Relaxed crystal structures

Ag2(NO3)Cl (Pnma), relaxed in r2SCAN:
{"group": "Pnma", "cell": {"a": 6.51, "b": 5.068, "c": 12.645}, "sites": [["Ag", "4c", 0.1423, 0.25, 0.2494], ["Ag", "4c", 0.2429, 0.25, 0.969], ["N", "4c", 0.1475, 0.25, 0.6478], ["Cl", "4c", 0.3932, 0.25, 0.4113], ["O", "4c", 0.2966, 0.25, 0.7101], ["O", "8d", 0.0709, 0.036, 0.6165]]}

AgNbO3 (Pmc21), relaxed in r2SCAN:
{"group": "Pmc2_1", "cell": {"a": 7.804, "b": 5.596, "c": 5.627}, "sites": [["Ag", "2a", 0, 0.7327, 0.26], ["Ag", "2b", 0.5, 0.735, 0.2752], ["Nb", "4c", 0.2502, 0.2423, 0.2773], ["O", "2a", 0, 0.298, 0.2416], ["O", "2b", 0.5, 0.205, 0.2223], ["O", "4c", 0.274, 0.5468, 0.0339], ["O", "4c", 0.226, 0.0418, 0.95]]}

NaAgNb2O6 (Pmc21), relaxed in r2SCAN:
{"group": "Pmc2_1", "cell": {"a": 7.793, "b": 5.575, "c": 5.58}, "sites": [["Na", "2a", 0, 0.7274, 0.258], ["Ag", "2b", 0.5, 0.7336, 0.2593], ["Nb", "4c", 0.2489, 0.2408, 0.2618], ["O", "2a", 0, 0.2994, 0.2269], ["O", "2b", 0.5, 0.2061, 0.2082], ["O", "4c", 0.2678, 0.5486, 0.0237], ["O", "4c", 0.2212, 0.0424, 0.9375]]}

Ag2TaNbO6 (P21), relaxed in r2SCAN:
{"group": "P2_1", "cell": {"a": 5.553, "b": 5.601, "c": 7.835, "beta": 89.99}, "sites": [["Ag", "2a", 0.7413, 0.25, 0.0003], ["Ag", "2a", 0.7411, 0.2664, 0.5006], ["Nb", "2a", 0.246, 0.2669, 0.2508], ["Ta", "2a", 0.2452, 0.2661, 0.7504], ["O", "2a", 0.3032, 0.2461, -0.0002], ["O", "2a", 0.197, 0.2278, 0.5001], ["O", "2a", 0.5378, 0.0268, 0.2776], ["O", "2a", 0.535, 0.0262, 0.7234], ["O", "2a", 0.0372, 0.9562, 0.2228], ["O", "2a", 0.0354, 0.9575, 0.7765]]}

KAg3Nb4O12 (Pm), relaxed in r2SCAN:
{"group": "Pm", "cell": {"a": 5.656, "b": 7.842, "c": 5.634, "beta": 90.95}, "sites": [["Ag", "1a", 0.26, 0, 0.735], ["Ag", "1a", 0.7514, 0, 0.2604], ["Ag", "1b", 0.2672, 0.5, 0.741], ["K", "1b", 0.7563, 0.5, 0.2563], ["Nb", "2c", 0.2661, 0.2468, 0.2437], ["Nb", "2c", 0.7706, 0.2501, 0.7519], ["O", "1a", 0.2095, 0, 0.297], ["O", "1a", 0.7519, 0, 0.7108], ["O", "1b", 0.2437, 0.5, 0.2141], ["O", "1b", 0.7033, 0.5, 0.778], ["O", "2c", 0.0166, 0.2806, 0.5412], ["O", "2c", 0.5112, 0.2545, 0.4746], ["O", "2c", 0.9506, 0.2356, 0.0365], ["O", "2c", 0.4553, 0.2222, 0.9781]]}

RbAg3Nb4O12 (Pm), relaxed in r2SCAN:
{"group": "Pm", "cell": {"a": 5.7, "b": 7.858, "c": 5.685, "beta": 91.97}, "sites": [["Ag", "1a", 0.262, 0, 0.735], ["Ag", "1a", 0.7473, 0, 0.26], ["Ag", "1b", 0.2652, 0.5, 0.737], ["Rb", "1b", 0.7436, 0.5, 0.2546], ["Nb", "2c", 0.2595, 0.2458, 0.2428], ["Nb", "2c", 0.7662, 0.2489, 0.7495], ["O", "1a", 0.2047, 0, 0.2929], ["O", "1a", 0.7373, 0, 0.7173], ["O", "1b", 0.2338, 0.5, 0.2257], ["O", "1b", 0.7034, 0.5, 0.7706], ["O", "2c", 0.008, 0.2726, 0.5445], ["O", "2c", 0.4967, 0.2505, 0.4861], ["O", "2c", 0.9499, 0.2327, 0.0336], ["O", "2c", 0.4532, 0.2268, 0.9893]]}

RbAg3Nb4O12 (Cm), relaxed in r2SCAN:
{"group": "Cm", "cell": {"a": 9.552, "b": 8.515, "c": 7.576, "beta": 86.72}, "sites": [["Rb", "2a", 0.615, 0, 0.222], ["Ag", "4b", -0.0102, 0.1722, 0.4685], ["Ag", "2a", 0.224, 0, 0.6596], ["Nb", "4b", -0.0156, 0.1931, -0.0361], ["Nb", "2a", 0.2284, 0, 0.1749], ["Nb", "2a", 0.7435, 0, 0.7615], ["O", "2a", 0.1257, 0, 0.9161], ["O", "2a", 0.8633, 0, 0.0164], ["O", "2a", 0.2937, 0, 0.3945], ["O", "2a", 0.6948, 0, 0.5424], ["O", "4b", 0.0772, 0.1642, 0.2015], ["O", "4b", 0.9017, 0.1667, 0.7325], ["O", "4b", 0.1232, 0.3356, 0.8715], ["O", "4b", 0.8588, 0.3383, 0.07]]}

RbAg3Nb4O12 (C2/m), relaxed in r2SCAN:
{"group": "C2/m", "cell": {"a": 9.507, "b": 8.482, "c": 14.878, "beta": 89.37}, "sites": [["Rb", "4i", 0.6114, 0, 0.3751], ["Ag", "4g", 0, 0.1834, 0], ["Ag", "4h", 0, 0.1682, 0.5], ["Ag", "4i", 0.229, 0, 0.0999], ["Nb", "8j", 0.9647, 0.1938, 0.2394], ["Nb", "4i", 0.2156, 0, 0.3495], ["Nb", "4i", 0.7191, 0, 0.1351], ["O", "4i", 0.1008, 0, 0.2155], ["O", "4i", 0.8413, 0, 0.2635], ["O", "4i", 0.2901, 0, 0.4578], ["O", "4i", 0.6605, 0, 0.021], ["O", "8j", 0.0637, 0.1654, 0.3615], ["O", "8j", 0.8738, 0.168, 0.121], ["O", "8j", 0.0995, 0.3374, 0.1909], ["O", "8j", 0.8413, 0.3379, 0.2926]]}

Ag2TaNbO6 (P21/c), relaxed in r2SCAN:
{"group": "P2_1/c", "cell": {"a": 5.544, "b": 5.607, "c": 15.652, "beta": 89.99}, "sites": [["Ag", "4e", 0.7583, 0.23, 0.7498], ["Ag", "4e", 0.7552, 0.2483, 0.4997], ["Nb", "4e", 0.7464, 0.7292, 0.6253], ["Ta", "4e", 0.7457, 0.7305, 0.8752], ["O", "4e", 0.6935, 0.7677, 0.7501], ["O", "4e", 0.8078, 0.7475, 0.4999], ["O", "4e", 0.4647, 0.5381, 0.6108], ["O", "4e", 0.464, 0.5388, 0.8899], ["O", "4e", -0.0338, 0.4714, 0.6396], ["O", "4e", -0.0356, 0.4714, 0.8605]]}
